Relaxed structures: C2/m Ni3Sn4(20-1) on Fddd Ag2SeO4(111)

3 cells of Ni3Sn4(20-1) on 2 of Ag2SeO4(111), with [1-12] along [10-1]; the film is strained by +4.0% and −3.9% in the plane and +0.4% along its normal. The learned potential PET-MAD placed the film on the substrate, for up to three pairs of terminations. DFT then relaxed up to 6 Å on each side of the interface, with the rest of the substrate held and the rest of the film rigid, and the same atoms of each slab alone.

The strained slab of C2/m Ni3Sn4(20-1) alone (27 Ni and 36 Sn atoms), relaxed in r2SCAN+rVV10:
63
Lattice="1.4816 6.9596 0 -11.9769 0 0 0 0 25.6" pbc="T T F"
Sn -9.733 2.451 6.828
Sn -5.74 2.451 6.828
Sn -1.748 2.451 6.828
Sn -10.229 6.951 6.952
Sn -6.236 6.951 6.952
Sn -2.244 6.951 6.952
Sn -8.016 4.937 8.345
Sn -4.024 4.937 8.345
Sn -0.032 4.937 8.345
Ni -9.723 0.631 8.759
Ni -5.731 0.631 8.759
Ni -1.739 0.631 8.759
Ni -9.895 3.477 9.179
Ni -5.902 3.477 9.179
Ni -1.91 3.477 9.179
Sn -7.793 1.908 9.739
Sn -3.801 1.908 9.739
Sn 0.192 1.908 9.739
Ni -10.132 6.137 9.67
Ni -6.14 6.137 9.67
Ni -2.147 6.137 9.67
Sn -8.15 6.72 11.262
Sn -4.157 6.72 11.262
Sn -0.165 6.72 11.262
Sn -10.062 4.356 11.544
Sn -6.07 4.356 11.544
Sn -2.077 4.356 11.544
Sn -7.877 2.147 12.851
Sn -3.885 2.147 12.851
Sn 0.108 2.147 12.851
Ni -8.077 4.896 13.177
Ni -4.085 4.896 13.177
Ni -0.093 4.896 13.177
Ni -9.765 0.673 13.605
Ni -5.773 0.673 13.605
Ni -1.78 0.673 13.605
Ni -9.974 3.411 14.033
Ni -5.981 3.411 14.033
Ni -1.989 3.411 14.033
Sn -10.176 6.155 14.433
Sn -6.184 6.155 14.433
Sn -2.192 6.155 14.433
Sn -7.99 3.976 15.689
Sn -3.998 3.976 15.689
Sn -0.005 3.976 15.689
Sn -9.916 1.595 15.882
Sn -5.924 1.595 15.882
Sn -1.932 1.595 15.882
Ni -7.918 2.138 17.513
Ni -3.926 2.138 17.513
Ni 0.067 2.138 17.513
Sn -10.252 6.298 17.566
Sn -6.26 6.298 17.566
Sn -2.268 6.298 17.566
Ni -8.161 4.765 18.062
Ni -4.168 4.765 18.062
Ni -0.176 4.765 18.062
Ni -9.789 0.672 18.179
Ni -5.796 0.672 18.179
Ni -1.804 0.672 18.179
Sn -10.01 3.208 18.74
Sn -6.018 3.208 18.74
Sn -2.026 3.208 18.74
